Relaxed structures from a DFT study of an O vacancy in a stack of amorphous HfO2 between Pt(111) electrodes

They can include metastable forms and reference structures, such as a clean host or a free molecule. Learned potentials proposed many of the starting structures, and made any amorphous part.

A periodic cell (Hf46O91Pt75), relaxed in r2SCAN:
212
Lattice="10.0476 0 0 0.3865 10.0402 0 -0.5314 -0.224 28.2501" pbc="T T T"
Pt 7.499 2.026 0.006
Pt 8.992 7.296 0.035
Pt 7.033 9.315 0.033
Pt 9.754 9.914 0.023
Pt 4.549 1.177 0.113
Pt 5.37 3.777 0.12
Pt 3.536 5.83 0.141
Pt 6.222 6.424 0.088
Pt 9.703 4.176 2.176
Pt 5.804 8.172 2.244
Pt 6.193 0.858 2.298
Pt 8.905 1.505 2.277
Pt 1.509 2.119 2.313
Pt 6.989 3.531 2.292
Pt 2.31 4.803 2.336
Pt 7.762 6.166 2.288
Pt 0.413 6.821 2.331
Pt 3.085 7.523 2.333
Pt 8.496 8.866 2.297
Pt 3.431 0.114 2.361
Pt 4.206 2.811 2.397
Pt 5.02 5.496 2.401
Pt 1.15 9.485 2.364
Pt 8.514 3.114 4.534
Pt 7.342 7.769 4.542
Pt 5.404 9.754 4.522
Pt 7.745 0.414 4.565
Pt 0.354 1.122 4.593
Pt 3.051 1.751 4.598
Pt 5.796 2.398 4.556
Pt 1.115 3.83 4.558
Pt 3.817 4.461 4.605
Pt 6.572 5.089 4.552
Pt 9.251 5.777 4.606
Pt 1.87 6.482 4.641
Pt 4.611 7.131 4.588
Pt 10.004 8.447 4.649
Pt 2.624 9.102 4.662
Pt 4.633 1.325 6.78
Pt 7.342 2.021 6.817
Pt 2.678 3.372 6.807
Pt 5.397 3.999 6.78
Pt 6.16 6.704 6.787
Pt 4.229 8.7 6.835
Pt 6.974 9.394 6.795
Pt 9.269 0.047 6.913
Pt 1.899 0.685 6.852
Pt 10.003 2.735 6.868
Pt 8.058 4.703 6.854
Pt 0.689 5.385 6.949
Pt 3.422 6.048 6.853
Pt 8.847 7.409 6.911
Pt 1.478 8.044 7.037
Pt 3.52 0.283 9.084
Pt 6.17 0.911 9.112
Pt 1.524 2.317 9.082
Pt 4.216 2.909 9.111
Pt 2.274 4.932 9.149
Pt 5.001 5.579 9.063
Pt 5.801 8.316 9.111
Pt 6.861 3.554 9.181
Pt 9.546 4.264 9.227
Pt 7.642 6.322 9.152
Pt 3.088 7.625 9.205
Pt 8.826 1.59 9.274
Pt 0.304 6.975 9.307
Pt 8.461 8.983 9.321
Pt 1.157 9.716 9.255
O 1.025 0.067 11.308
O 9.131 4.427 11.252
O 3.321 7.629 11.286
O 9.972 6.925 11.49
Hf 5.089 6.708 11.597
Hf 3.95 2.967 11.753
Hf 9.225 0.853 11.895
O 2.101 3.646 11.946
Hf 7.141 4.011 11.858
O 5.046 4.661 11.945
Hf 1.489 8.178 11.98
O 6.011 8.462 12.04
O 3.727 0.873 12.1
Hf 8.084 7.986 12.112
O 7.393 0.036 12.199
Hf 0.756 5.033 12.214
O 7.097 6.113 12.279
O 5.803 2.361 12.568
O 8.318 2.491 12.559
Hf 5.511 0.277 13
O 9.78 8.985 12.998
O 1.906 6.485 13.227
O 0.425 1.661 13.4
Hf 2.305 1.02 13.652
O 4.784 6.774 13.654
O 2.213 9.028 13.71
O 3.662 2.646 13.945
O 7.149 4.174 14.005
O -0.014 4.533 13.98
O 7.828 7.742 14.136
Hf 8.838 2.788 14.494
Hf 6.553 6.124 14.643
Hf 3.227 7.515 14.625
O 4.5 9.652 14.593
O 6.405 1.02 14.718
Hf 5.489 2.94 14.761
Hf 9.421 8.799 15.126
O 8.954 0.91 15.362
O 0.389 7.122 15.453
O 2.15 1.228 15.615
O 5.173 4.705 15.609
Hf 0.873 5.288 15.741
O 2.781 5.789 15.774
O 7.432 2.937 16.181
O -0.076 3.336 16.163
O 5.51 7.113 16.167
O 7.815 6.013 16.289
O 7.99 8.922 16.545
Hf 3.736 0.096 16.555
O 4.909 1.899 16.562
O 3.191 8.262 16.561
O 0.579 9.32 16.723
Hf 7.082 0.886 16.797
Hf 0.486 1.369 16.916
Hf 4.282 5.727 17.239
Hf 8.33 4.425 17.421
O 5.821 9.529 17.643
O 0.297 5.248 17.702
Hf 6.88 7.6 17.673
O 2.066 0.347 17.857
O 8.784 1.211 17.927
O 3.318 4.075 18.089
O 6.085 4.445 18.088
Hf 1.713 8.349 18.059
Hf 4.858 2.821 18.444
O 1.006 2.664 18.591
O 2.567 6.448 18.614
O 6.577 1.614 18.802
O 5.143 6.88 18.756
O 7.872 6.144 18.904
O 4.074 1.112 19.185
O 8.393 3.707 19.239
Hf 1.522 4.611 19.373
O 0.343 7.953 19.542
O 7.464 8.541 19.481
Hf 2.135 1.321 19.714
O 2.81 8.851 19.717
Hf 8.643 1.788 19.924
Hf 5.783 0.037 19.986
O 0.264 0.483 19.967
Hf 6.668 4.694 20.137
O 4.999 3.553 20.344
Hf 3.772 7.111 20.33
Hf 8.774 7.243 20.481
O 2.395 3.068 20.717
O 0.141 5.364 20.827
O 2.667 5.482 21.034
O 7.45 0.668 21.08
O 5.125 8.554 21.184
Hf 1.283 9.027 21.239
O 5.162 5.843 21.338
O 7.399 3.208 21.354
O -0.234 2.505 21.502
O 5.052 1.055 21.64
O 7.705 5.782 21.56
O 2.336 0.541 21.651
Hf 3.848 3.968 22.039
O 0.071 7.666 22.107
O 2.688 7.767 22.119
O 7.808 8.278 22.22
Hf 9.007 4.222 22.35
Hf 6.233 7.13 22.479
Hf 6.659 1.786 22.741
O 0.109 0.065 22.789
Hf 1.175 1.878 22.824
Hf 1.395 6.124 22.759
Hf 3.915 -0.16 22.87
O 0.992 4.055 23.052
O 5.543 3.546 23.238
O 3.027 2.573 23.328
O 3.082 5.229 23.724
O 9.428 5.744 23.672
O 5.202 8.29 23.807
Hf 9.193 8.825 23.76
O 8.141 3.099 23.872
O 7.802 0.564 23.964
O 5.168 0.904 24.068
O 6.315 6.024 24.118
O 2.493 0.018 24.325
O 0.92 7.544 24.59
O 0.723 2.281 24.806
Hf 2.324 3.769 24.951
Hf 6.131 4.271 25.112
O 8.078 7.725 25.153
Hf 8.882 1.709 25.353
O -0.338 -0.158 25.459
Hf 9.37 6.143 25.615
Hf 5.856 7.611 25.587
Hf 1.945 8.954 25.645
O 4.26 3.273 25.671
O 0.991 4.969 25.948
Hf 5.077 1.312 25.978
O 6.813 2.265 25.965
O 7.956 4.747 26.03
O 3.807 8.146 26.154
O 6.263 9.486 26.288
O 5.406 5.79 26.364
Pt 9.609 2.255 28.026
Pt 7.869 4.428 28.13
Pt 0.474 4.939 28.103
Pt 1.424 0.274 28.159
Pt 2.181 2.893 28.216
Pt 1.032 7.66 28.169
Pt 3.712 8.273 28.222
